Relaxed structures: Sn(100) on Ta-ended TaN(10−12) (tungsten carbide structure)

The metal film is strained to fit the substrate, and the learned potential PET-MAD placed it. DFT then relaxed the substrate's upper half and the film's two nearest planes, with the rest of the film rigid.

The strained film alone (48 Sn atoms), relaxed in r2SCAN+rVV10:
48
Lattice="-3.8998 5.2366 0 -13.1026 -13.0915 0 0 0 30.0335" pbc="T T F"
Sn -11.873 -9.026 15.835
Sn -14.449 -6.78 15.836
Sn -13.713 -12.059 16.015
Sn -15.608 -9.647 16.022
Sn -10.695 -6.165 16.012
Sn -12.588 -3.742 16.033
Sn -5.591 -2.65 16.019
Sn -3.064 -0.861 16.05
Sn -7.54 -0.107 16.028
Sn -8.16 -4.441 16.057
Sn -10.188 -1.753 16.071
Sn -5.138 1.845 16.065
Sn -14.595 -10.993 18.727
Sn -16.569 -8.398 18.691
Sn -9.569 -7.593 18.694
Sn -7.204 -5.651 18.738
Sn -11.535 -4.967 18.725
Sn -4.591 -4.027 18.67
Sn -9.139 -3.017 18.703
Sn -6.504 -1.416 18.717
Sn -4.124 0.533 18.686
Sn -12.161 -9.171 18.795
Sn -14.082 -6.652 18.811
Sn -2.196 -2.103 18.76
Sn -13.967 -11.889 21.584
Sn -10.971 -10.798 21.584
Sn -15.917 -9.271 21.584
Sn -8.949 -8.398 21.584
Sn -12.921 -8.18 21.584
Sn -10.899 -5.779 21.584
Sn -7.903 -4.689 21.584
Sn -5.882 -2.288 21.584
Sn -9.853 -2.07 21.584
Sn -2.886 -1.197 21.584
Sn -7.832 0.33 21.584
Sn -4.835 1.421 21.584
Sn -14.454 -11.234 24.518
Sn -12.433 -8.834 24.518
Sn -16.404 -8.616 24.518
Sn -9.437 -7.743 24.518
Sn -14.383 -6.216 24.518
Sn -7.416 -5.343 24.518
Sn -11.387 -5.125 24.518
Sn -4.419 -4.252 24.518
Sn -9.365 -2.725 24.518
Sn -2.398 -1.852 24.518
Sn -6.369 -1.634 24.518
Sn -4.348 0.766 24.518

The substrate's slab alone (49 N and 49 Ta atoms), relaxed in r2SCAN+rVV10:
98
Lattice="-3.8998 5.2366 0 -13.1026 -13.0915 0 0 0 30.0335" pbc="T T F"
N -12.936 -11.536 5.5
N -11.621 -8.918 5.5
N -10.306 -6.3 5.5
N -8.992 -3.681 5.5
N -7.677 -1.063 5.5
N -1.148 -1.063 5.5
N -6.362 1.555 5.5
Ta -13.139 -9.795 6.269
Ta -11.825 -7.176 6.269
Ta -10.51 -4.558 6.269
Ta -9.195 -1.94 6.269
Ta -2.666 -1.94 6.269
Ta -7.881 0.678 6.269
Ta -1.351 0.678 6.269
N -15.01 -8.855 6.782
N -13.695 -6.237 6.782
N -7.166 -6.237 6.782
N -12.381 -3.619 6.782
N -5.852 -3.619 6.782
N -4.537 -1 6.782
N -3.222 1.618 6.782
Ta -10.4 -9.531 7.394
Ta -15.614 -6.913 7.394
Ta -9.085 -6.913 7.394
Ta -7.77 -4.294 7.394
Ta -6.456 -1.676 7.394
Ta -5.141 0.942 7.394
Ta -3.826 3.561 7.394
N -13.716 -11.144 8.01
N -12.401 -8.526 8.01
N -11.086 -5.907 8.01
N -9.772 -3.289 8.01
N -8.457 -0.671 8.01
N -1.928 -0.671 8.01
N -7.142 1.947 8.01
Ta -14.34 -9.191 8.775
Ta -13.026 -6.573 8.775
Ta -11.711 -3.955 8.775
Ta -5.182 -3.955 8.775
Ta -10.396 -1.337 8.775
Ta -3.867 -1.337 8.775
Ta -2.553 1.282 8.775
N -11.064 -10.837 9.154
N -16.279 -8.218 9.154
N -9.749 -8.218 9.154
N -8.435 -5.6 9.154
N -7.12 -2.982 9.154
N -5.805 -0.363 9.154
N -4.491 2.255 9.154
Ta -13.007 -11.5 9.999
Ta -11.693 -8.882 9.999
Ta -10.378 -6.264 9.999
Ta -9.063 -3.646 9.999
Ta -7.749 -1.027 9.999
Ta -1.219 -1.027 9.999
Ta -6.434 1.591 9.999
N -14.95 -10.524 10.458
N -13.636 -7.906 10.458
N -12.321 -5.288 10.458
N -5.792 -5.288 10.458
N -11.006 -2.67 10.458
N -4.477 -2.67 10.458
N -3.163 -0.051 10.458
Ta -15.585 -8.567 11.258
Ta -9.056 -8.567 11.258
Ta -14.27 -5.949 11.258
Ta -7.741 -5.949 11.258
Ta -6.427 -3.33 11.258
Ta -5.112 -0.712 11.258
Ta -3.797 1.906 11.258
N -12.316 -10.209 11.678
N -11.001 -7.591 11.678
N -9.687 -4.972 11.678
N -8.372 -2.354 11.678
N -7.057 0.264 11.678
N -0.528 0.264 11.678
N -5.742 2.883 11.678
Ta -14.276 -10.863 12.565
Ta -12.961 -8.245 12.565
Ta -11.647 -5.627 12.565
Ta -10.332 -3.008 12.565
Ta -3.803 -3.008 12.565
Ta -9.017 -0.39 12.565
Ta -2.488 -0.39 12.565
N -14.929 -7.257 12.856
N -8.4 -7.257 12.856
N -13.614 -4.639 12.856
N -7.085 -4.639 12.856
N -5.77 -2.02 12.856
N -4.456 0.598 12.856
N -3.141 3.216 12.856
Ta -11.679 -10.53 13.656
Ta -16.894 -7.912 13.656
Ta -10.365 -7.912 13.656
Ta -9.05 -5.293 13.656
Ta -7.735 -2.675 13.656
Ta -6.42 -0.057 13.656
Ta -5.106 2.562 13.656

The strained film alone (48 Sn atoms), relaxed in r2SCAN+rVV10:
48
Lattice="-3.8998 5.2366 0 -13.1026 -13.0915 0 0 0 30.0335" pbc="T T F"
Sn -11.149 -10.696 16.065
Sn -13.099 -8.077 16.065
Sn -10.567 -6.364 16.062
Sn -8.081 -4.586 16.065
Sn -12.517 -3.746 16.062
Sn -5.55 -2.873 16.062
Sn -10.031 -1.968 16.065
Sn -3.064 -1.095 16.065
Sn -7.499 -0.255 16.062
Sn -0.532 0.618 16.062
Sn -5.014 1.523 16.065
Sn -2.482 3.236 16.062
Sn -12.179 -9.299 18.728
Sn -9.516 -7.766 18.723
Sn -14.129 -6.681 18.728
Sn -7.161 -5.808 18.728
Sn -11.466 -5.147 18.723
Sn -4.498 -4.275 18.723
Sn -9.111 -3.19 18.728
Sn -6.448 -1.656 18.723
Sn -4.094 0.301 18.728
Sn -1.431 1.835 18.723
Sn -6.044 2.919 18.728
Sn -3.381 4.453 18.723
Sn -8.865 -8.637 21.614
Sn -12.837 -8.419 21.614
Sn -10.815 -6.018 21.614
Sn -14.786 -5.8 21.614
Sn -7.819 -4.928 21.614
Sn -5.798 -2.527 21.614
Sn -9.769 -2.309 21.614
Sn -2.802 -1.437 21.614
Sn -7.748 0.091 21.614
Sn -0.78 0.964 21.614
Sn -4.751 1.182 21.614
Sn -2.73 3.582 21.614
Sn -12.349 -9.073 24.548
Sn -9.353 -7.982 24.548
Sn -14.299 -6.455 24.548
Sn -7.331 -5.582 24.548
Sn -11.303 -5.364 24.548
Sn -9.281 -2.964 24.548
Sn -2.314 -2.091 24.548
Sn -6.285 -1.873 24.548
Sn -4.264 0.527 24.548
Sn -8.235 0.745 24.548
Sn -1.268 1.618 24.548
Sn -3.217 4.236 24.548
